Relaxed structures: I4/mmm CaO2(001) on F-43m InP(110)

9 cells of CaO2(001) on 4 of InP(110), with [130] along [1-1-1]; the film is strained by +3.8% and −2.1% in the plane and −0.8% along its normal. The learned potential PET-MAD placed the film on the substrate, for up to three pairs of terminations. DFT then relaxed up to 6 Å on each side of the interface, with the rest of the substrate held and the rest of the film rigid, and the same atoms of each slab alone.

The strained slab of I4/mmm CaO2(001) alone (54 Ca and 108 O atoms), relaxed in r2SCAN+rVV10:
162
Lattice="8.3241 5.886 0 -8.3241 5.886 0 0 0 32" pbc="T T F"
O 1.514 1.522 7.037
O -1.26 3.488 7.037
O -4.034 5.45 7.037
O 5.235 6.75 7.034
O 2.461 8.715 7.036
O -0.316 10.672 7.033
O 3.547 4.033 7.055
O 0.775 5.998 7.055
O -2.002 7.958 7.056
Ca -0.777 1.096 7.839
Ca -3.553 3.059 7.839
Ca 5.759 4.329 7.838
Ca -6.327 5.023 7.837
Ca 2.985 6.29 7.84
Ca 0.21 8.253 7.84
Ca 1.018 3.734 7.854
Ca -1.758 5.696 7.855
Ca -4.531 7.658 7.855
O 1.519 1.37 8.532
O -1.256 3.327 8.532
O 3.26 4.041 8.53
O -4.032 5.29 8.531
O 0.484 6.001 8.53
O 5.283 6.563 8.525
O -2.29 7.965 8.531
O 2.507 8.522 8.526
O -0.266 10.489 8.524
O -0.723 1.254 10.329
O -3.498 3.216 10.329
O 1.211 3.813 10.329
O 5.743 4.535 10.329
O -6.272 5.177 10.329
O -1.563 5.775 10.329
O 2.968 6.497 10.329
O -4.338 7.737 10.329
O 0.193 8.46 10.329
Ca 3.446 4.065 11.047
Ca 0.672 6.027 11.05
Ca 5.246 6.717 11.05
Ca -2.103 7.989 11.047
Ca 2.472 8.681 11.044
Ca -0.303 10.642 11.05
Ca 1.552 1.478 11.053
Ca -1.222 3.441 11.052
Ca -3.997 5.402 11.056
O -0.796 1.048 11.801
O -3.571 3.01 11.801
O 1.054 3.664 11.801
O 5.678 4.318 11.801
O -6.345 4.972 11.801
O -1.721 5.626 11.801
O 2.904 6.28 11.801
O -4.496 7.588 11.801
O 0.129 8.242 11.801
O 1.516 1.375 13.591
O -1.259 3.337 13.591
O 3.366 3.991 13.591
O -4.033 5.299 13.591
O 0.591 5.953 13.591
O 5.216 6.607 13.591
O -2.183 7.915 13.591
O 2.441 8.569 13.591
O -0.334 10.531 13.591
Ca -0.796 1.049 14.342
Ca -3.571 3.011 14.342
Ca 1.054 3.665 14.342
Ca 5.678 4.319 14.342
Ca -6.345 4.973 14.342
Ca -1.721 5.627 14.342
Ca 2.904 6.281 14.342
Ca -4.495 7.589 14.342
Ca 0.129 8.243 14.342
O 1.516 1.375 15.092
O -1.258 3.337 15.092
O 3.366 3.991 15.092
O -4.033 5.299 15.092
O 0.591 5.953 15.092
O 5.216 6.607 15.092
O -2.183 7.915 15.092
O 2.441 8.569 15.092
O -0.334 10.531 15.092
O -0.796 1.048 16.882
O -3.571 3.01 16.882
O 1.054 3.664 16.882
O 5.678 4.318 16.882
O -6.346 4.972 16.882
O -1.721 5.626 16.882
O 2.904 6.28 16.882
O -4.496 7.588 16.882
O 0.129 8.242 16.882
Ca 1.516 1.376 17.633
Ca -1.258 3.338 17.633
Ca 3.366 3.992 17.633
Ca -4.033 5.3 17.633
Ca 0.592 5.954 17.633
Ca 5.216 6.608 17.633
Ca -2.183 7.916 17.633
Ca 2.441 8.57 17.633
Ca -0.333 10.532 17.633
O -0.796 1.048 18.383
O -3.571 3.01 18.383
O 1.054 3.664 18.383
O 5.678 4.318 18.383
O -6.345 4.972 18.383
O -1.721 5.626 18.383
O 2.904 6.28 18.383
O -4.496 7.588 18.383
O 0.129 8.242 18.383
O 1.516 1.375 20.173
O -1.259 3.337 20.173
O 3.366 3.991 20.173
O -4.033 5.299 20.173
O 0.591 5.953 20.173
O 5.216 6.607 20.173
O -2.183 7.915 20.173
O 2.441 8.569 20.173
O -0.334 10.531 20.173
Ca -0.809 1.051 20.908
Ca -3.584 3.013 20.908
Ca 1.04 3.667 20.908
Ca 5.665 4.321 20.908
Ca -6.359 4.975 20.908
Ca -1.734 5.629 20.908
Ca 2.89 6.283 20.908
Ca -4.509 7.591 20.908
Ca 0.116 8.245 20.908
O 1.495 1.381 21.666
O -1.28 3.342 21.666
O 3.345 3.997 21.666
O -4.054 5.304 21.666
O 0.57 5.958 21.666
O 5.195 6.613 21.666
O -2.205 7.92 21.666
O 2.42 8.575 21.666
O -0.355 10.537 21.666
O -0.798 1.05 23.487
O -3.573 3.012 23.487
O 1.052 3.666 23.487
O 5.676 4.32 23.487
O -6.348 4.974 23.487
O -1.723 5.628 23.487
O 2.901 6.282 23.487
O -4.498 7.59 23.487
O 0.127 8.244 23.487
Ca 1.51 1.374 24.171
Ca -1.265 3.336 24.171
Ca 3.36 3.99 24.171
Ca -4.039 5.298 24.171
Ca 0.585 5.952 24.171
Ca 5.209 6.606 24.171
Ca -2.19 7.914 24.171
Ca 2.435 8.568 24.171
Ca -0.34 10.53 24.171
O -0.804 1.042 24.994
O -3.579 3.004 24.994
O 1.045 3.658 24.994
O 5.67 4.312 24.994
O -6.354 4.966 24.994
O -1.729 5.62 24.994
O 2.895 6.274 24.994
O -4.504 7.582 24.994
O 0.12 8.236 24.994
